Relaxed surfaces of Pd7Ge (Fm-3m)

Miller indices refer to the conventional cell with roughly a = 7.9 Å. A slab's termination, or an adsorbate's site, needn't be the most stable one. Unless it was free, the lattice is the bulk crystal's, which may come from another functional.

A (111) slab (2 Ge and 14 Pd atoms), relaxed in r2SCAN with the first 8 atoms held:
16
Lattice="5.5159 0 0 -2.758 4.7769 0 0 0 21.0356" pbc="T T F"
Pd 0 0 9.392
Pd 2.758 0 9.392
Pd -1.379 2.388 9.392
Pd 1.379 2.388 9.392
Pd 0 1.592 11.644
Ge 2.758 1.592 11.644
Pd -1.379 3.981 11.644
Pd 1.379 3.981 11.644
Pd 1.379 0.796 7.116
Pd 4.137 0.796 7.116
Pd 2.758 3.185 7.116
Ge 0 3.185 7.334
Pd 1.4 0.808 13.855
Pd 4.116 0.808 13.855
Pd 0 3.185 13.925
Pd 2.758 3.161 13.855

A (111) slab (2 Ge and 14 Pd atoms), relaxed in r2SCAN with the first 8 atoms held:
16
Lattice="5.5159 0 0 -2.758 4.7769 0 0 0 21.0356" pbc="T T F"
Pd 1.379 0.796 5.866
Pd 4.137 0.796 5.866
Pd 2.758 3.185 5.866
Ge 0 3.185 6.084
Pd 0 0 8.142
Pd 2.758 0 8.142
Pd -1.379 2.388 8.142
Pd 1.379 2.388 8.142
Pd 0 1.594 10.387
Pd -1.377 3.98 10.387
Pd 1.377 3.98 10.387
Ge 2.758 1.592 10.559
Pd 1.392 0.804 12.635
Pd 4.124 0.804 12.635
Pd 2.758 3.17 12.635
Pd 0 3.185 12.672

A (111) slab with O added as an adsorbate (2 Ge, 1 O and 14 Pd atoms), relaxed in r2SCAN with the first 8 atoms held:
17
Lattice="5.5159 0 0 -2.758 4.7769 0 0 0 21.0356" pbc="T T F"
Pd 1.379 0.796 5.866
Pd 4.137 0.796 5.866
Pd 2.758 3.185 5.866
Ge 0 3.185 6.084
Pd 0 0 8.142
Pd 2.758 0 8.142
Pd -1.379 2.388 8.142
Pd 1.379 2.388 8.142
Ge 2.696 1.616 10.337
Pd -0.002 1.616 10.383
Pd 1.359 3.961 10.385
Pd -1.414 4.003 10.483
Pd 3.854 0.959 12.437
Pd 1.168 0.849 12.73
Pd 2.606 3.339 12.731
Pd -0.212 3.306 12.774
O 1.215 2.483 13.867

A (111) slab with O added as an adsorbate (2 Ge, 1 O and 14 Pd atoms), relaxed in r2SCAN with the first 8 atoms held:
17
Lattice="5.5159 0 0 -2.758 4.7769 0 0 0 21.0356" pbc="T T F"
Pd 1.4 0.808 5.93
Pd 4.116 0.808 5.93
Pd 0 3.185 5.861
Pd 2.758 3.161 5.93
Pd 0 1.592 8.142
Ge 2.758 1.592 8.142
Pd -1.379 3.981 8.142
Pd 1.379 3.981 8.142
Pd 1.548 2.291 10.301
Pd -2.684 4.734 10.432
Pd -1.264 2.353 10.464
Pd 0.088 4.695 10.464
Ge 0.228 3.053 12.405
Pd 4.142 0.793 12.698
Pd 1.379 0.868 12.76
Pd 2.695 3.149 12.76
O -0.981 3.751 13.558

A (111) slab (2 Ge and 14 Pd atoms), relaxed in r2SCAN with the first 8 atoms held:
16
Lattice="5.5159 0 0 -2.758 4.7769 0 0 0 21.0356" pbc="T T F"
Pd 1.4 0.808 5.93
Pd 4.116 0.808 5.93
Pd 0 3.185 5.861
Pd 2.758 3.161 5.93
Pd 0 1.592 8.142
Ge 2.758 1.592 8.142
Pd -1.379 3.981 8.142
Pd 1.379 3.981 8.142
Pd 2.764 0.003 10.394
Pd 1.395 2.379 10.389
Pd 4.138 2.381 10.394
Pd -2.753 4.774 10.403
Ge 0.01 3.179 12.438
Pd 1.384 0.793 12.675
Pd 4.144 0.792 12.677
Pd 2.764 3.182 12.675

A (111) slab with CO added as an adsorbate (1 C, 2 Ge, 1 O and 14 Pd atoms), relaxed in r2SCAN with the first 8 atoms held:
18
Lattice="5.5159 0 0 -2.758 4.7769 0 0 0 21.0356" pbc="T T F"
Pd 1.379 0.796 5.866
Pd 4.137 0.796 5.866
Pd 2.758 3.185 5.866
Ge 0 3.185 6.084
Pd 0 0 8.142
Pd 2.758 0 8.142
Pd -1.379 2.388 8.142
Pd 1.379 2.388 8.142
Ge 2.748 1.529 10.363
Pd 1.398 3.87 10.394
Pd -1.318 4.074 10.409
Pd -0.146 1.558 10.466
Pd 2.797 2.838 12.47
Pd 4.167 0.511 12.775
Pd 1.357 0.556 12.8
Pd 0.012 2.936 12.795
C 0.016 4.53 14.095
O -0.002 4.559 15.265

A (111) slab with CO added as an adsorbate (1 C, 2 Ge, 1 O and 14 Pd atoms), relaxed in r2SCAN with the first 8 atoms held:
18
Lattice="5.5159 0 0 -2.758 4.7769 0 0 0 21.0356" pbc="T T F"
Pd 1.379 0.796 5.866
Pd 4.137 0.796 5.866
Pd 2.758 3.185 5.866
Ge 0 3.185 6.084
Pd 0 0 8.142
Pd 2.758 0 8.142
Pd -1.379 2.388 8.142
Pd 1.379 2.388 8.142
Ge 2.771 1.6 10.331
Pd -0.131 1.608 10.418
Pd 1.494 3.789 10.437
Pd -1.277 4.165 10.441
Pd 3.792 0.831 12.464
Pd 1.071 0.839 12.821
Pd -0.249 3.202 12.779
Pd 2.5 3.19 12.859
C -1.581 4.002 14.1
O -1.572 4.02 15.272

A (111) slab with CO added as an adsorbate (1 C, 2 Ge, 1 O and 14 Pd atoms), relaxed in r2SCAN with the first 8 atoms held:
18
Lattice="5.5159 0 0 -2.758 4.7769 0 0 0 21.0356" pbc="T T F"
Pd 1.379 0.796 5.866
Pd 4.137 0.796 5.866
Pd 2.758 3.185 5.866
Ge 0 3.185 6.084
Pd 0 0 8.142
Pd 2.758 0 8.142
Pd -1.379 2.388 8.142
Pd 1.379 2.388 8.142
Pd -0.12 1.592 10.411
Pd 1.446 3.876 10.411
Pd -1.316 4.09 10.412
Ge 2.762 1.594 10.453
Pd 1.377 0.834 12.725
Pd 4.112 0.778 12.721
Pd 0.003 3.187 12.652
Pd 2.794 3.175 12.725
C 2.76 1.592 14.084
O 2.762 1.591 15.252

A (111) slab with CO added as an adsorbate (1 C, 2 Ge, 1 O and 14 Pd atoms), relaxed in r2SCAN with the first 8 atoms held:
18
Lattice="5.5159 0 0 -2.758 4.7769 0 0 0 21.0356" pbc="T T F"
Pd 1.379 0.796 5.866
Pd 4.137 0.796 5.866
Pd 2.758 3.185 5.866
Ge 0 3.185 6.084
Pd 0 0 8.142
Pd 2.758 0 8.142
Pd -1.379 2.388 8.142
Pd 1.379 2.388 8.142
Pd -0.021 1.606 10.392
Pd -1.359 3.995 10.396
Pd 1.378 3.959 10.394
Ge 2.754 1.601 10.504
Pd 1.385 0.816 12.602
Pd 4.116 0.81 12.597
Pd 2.758 3.18 12.606
Pd -0.004 3.194 12.759
C 0.015 3.165 14.61
O 0.025 3.15 15.751

A (111) slab (2 Ge and 14 Pd atoms), relaxed in r2SCAN with the first 8 atoms held:
16
Lattice="5.5159 0 0 -2.758 4.7769 0 0 0 21.0356" pbc="T T F"
Pd 1.379 0.796 5.866
Pd 4.137 0.796 5.866
Pd 2.758 3.185 5.866
Ge 0 3.185 6.084
Pd 0 0 8.142
Pd 2.758 0 8.142
Pd -1.379 2.388 8.142
Pd 1.379 2.388 8.142
Pd -0.153 1.581 10.396
Pd 1.462 3.831 10.399
Pd -1.297 4.101 10.397
Ge 2.761 1.582 10.599
Pd 1.372 0.819 12.667
Pd 4.11 0.76 12.666
Pd 0.001 3.172 12.679
Pd 2.793 3.164 12.672

A (111) slab with O2H added as an adsorbate (2 Ge, 1 H, 2 O and 14 Pd atoms), relaxed in r2SCAN with the first 8 atoms held:
19
Lattice="5.5159 0 0 -2.758 4.7769 0 0 0 21.0356" pbc="T T F"
Pd 1.379 0.796 5.866
Pd 4.137 0.796 5.866
Pd 2.758 3.185 5.866
Ge 0 3.185 6.084
Pd 0 0 8.142
Pd 2.758 0 8.142
Pd -1.379 2.388 8.142
Pd 1.379 2.388 8.142
Pd -0.156 1.597 10.372
Pd -1.306 4.098 10.394
Ge 2.707 1.565 10.468
Pd 1.472 3.79 10.474
Pd 3.976 0.86 12.533
Pd 1.265 0.931 12.597
Pd -0.117 3.264 12.764
Pd 2.685 3.295 12.767
O -0.565 3.278 14.695
O 3.516 3.125 14.836
H 3.439 2.185 15.076

A (111) slab (3 Ge and 21 Pd atoms), relaxed in r2SCAN with the first 8 atoms held:
24
Lattice="5.5159 0 0 -2.758 4.7769 0 0 0 25.5393" pbc="T T F"
Pd 0 1.592 11.644
Ge 2.758 1.592 11.644
Pd -1.379 3.981 11.644
Pd 1.379 3.981 11.644
Pd 1.379 0.796 13.896
Pd 4.137 0.796 13.896
Pd 0 3.185 13.896
Pd 2.758 3.185 13.896
Pd 1.38 0.797 7.103
Pd 4.136 0.797 7.103
Pd 2.758 3.184 7.103
Ge 0 3.185 7.34
Pd 0 0 9.377
Pd 2.758 0.007 9.39
Pd 1.385 2.385 9.39
Pd 4.131 2.385 9.39
Pd 2.758 0 16.137
Pd -1.379 2.388 16.137
Pd 1.379 2.388 16.137
Ge 0 0 16.263
Pd 0 1.575 18.376
Pd 2.758 1.592 18.424
Pd -1.394 3.99 18.376
Pd 1.394 3.99 18.376

A (100) slab (3 Ge and 21 Pd atoms), relaxed in r2SCAN with the first 8 atoms held:
24
Lattice="5.5159 0 0 0 5.5159 0 0 0 24.0308" pbc="T T F"
Pd 1.379 1.379 11.04
Pd 4.137 1.379 11.04
Pd 1.379 4.137 11.04
Pd 4.137 4.137 11.04
Ge 0 0 12.991
Pd 2.758 0 12.991
Pd 0 2.758 12.991
Pd 2.758 2.758 12.991
Pd 1.4 1.4 7.21
Pd 4.116 1.4 7.21
Pd 1.4 4.116 7.21
Pd 4.116 4.116 7.21
Ge 2.758 2.758 8.995
Pd 0 0 9.096
Pd 2.758 0 9.115
Pd 0 2.758 9.115
Pd 1.366 1.366 14.952
Pd 4.15 1.366 14.952
Pd 1.366 4.15 14.952
Pd 4.15 4.15 14.952
Ge 2.758 2.758 16.615
Pd 2.758 0 16.907
Pd 0 2.758 16.907
Pd 0 0 16.98

A (331) slab (6 Ge and 42 Pd atoms), relaxed in r2SCAN with the first 20 atoms held:
48
Lattice="5.5159 0 0 2.758 12.0216 0 0 0 25.0176" pbc="T T F"
Pd 2.758 5.694 10.719
Pd 5.516 5.694 10.719
Pd 4.137 11.705 10.719
Pd 6.895 11.705 10.719
Ge 2.758 1.898 11.614
Pd 5.516 1.898 11.614
Pd 4.137 7.909 11.614
Pd 6.895 7.909 11.614
Pd 1.379 4.113 12.509
Pd 4.137 4.113 12.509
Pd 2.758 10.123 12.509
Pd 5.516 10.123 12.509
Pd 1.379 0.316 13.404
Pd 4.137 0.316 13.404
Pd 2.758 6.327 13.404
Ge 5.516 6.327 13.404
Pd 2.758 2.531 14.298
Pd 5.516 2.531 14.298
Pd 4.137 8.542 14.298
Pd 6.895 8.542 14.298
Pd 1.35 3.033 7.251
Pd 4.166 3.033 7.251
Pd 2.758 5.148 8.059
Pd 4.099 10.917 8.163
Pd 6.933 10.917 8.163
Ge 5.516 5.009 8.257
Pd 5.516 1.204 8.809
Pd 2.758 1.213 8.854
Pd 4.14 7.304 8.875
Pd 6.892 7.304 8.875
Ge 2.758 9.379 9.751
Pd 5.516 9.432 9.839
Pd 1.397 3.423 9.873
Pd 4.119 3.423 9.873
Ge 2.758 10.653 15.104
Pd 5.516 10.777 15.18
Pd 1.391 4.739 15.252
Pd 4.125 4.739 15.252
Pd 5.516 6.888 16.019
Pd 2.758 6.916 16.136
Pd 1.403 1.049 16.165
Pd 4.113 1.049 16.165
Ge 2.758 3.122 16.716
Pd 5.516 3.217 17.009
Pd 4.151 9.045 16.967
Pd 6.881 9.045 16.967
Pd 2.758 11.249 17.488
Pd 5.516 11.265 17.774

A (110) slab (4 Ge and 28 Pd atoms), relaxed in r2SCAN:
32
Lattice="5.5159 0 0 0 7.8007 0 0 0 25.3118" pbc="T T F"
Pd 1.351 2.053 7.301
Pd 4.165 2.053 7.301
Pd 0 0.006 8.484
Pd 2.758 3.947 8.522
Pd 2.758 7.793 8.573
Ge 0 3.738 8.721
Pd 1.349 5.821 9.769
Pd 4.167 5.821 9.769
Pd 1.396 1.938 9.979
Pd 4.12 1.938 9.979
Ge 2.758 7.644 11.179
Pd 0 3.935 11.301
Pd 2.758 3.942 11.279
Pd 0 7.792 11.26
Pd 1.386 5.891 12.617
Pd 4.129 5.891 12.617
Pd 1.372 1.991 12.695
Pd 4.144 1.991 12.695
Pd 0 0.042 14.033
Pd 2.758 0.034 14.01
Ge 0 3.744 14.133
Pd 2.758 3.892 14.052
Pd 1.362 5.839 15.333
Pd 4.154 5.839 15.333
Pd 1.409 1.921 15.543
Pd 4.107 1.921 15.543
Ge 2.758 7.639 16.591
Pd 0 3.893 16.739
Pd 0 0.047 16.79
Pd 2.758 3.906 16.828
Pd 1.407 5.954 18.01
Pd 4.109 5.954 18.01
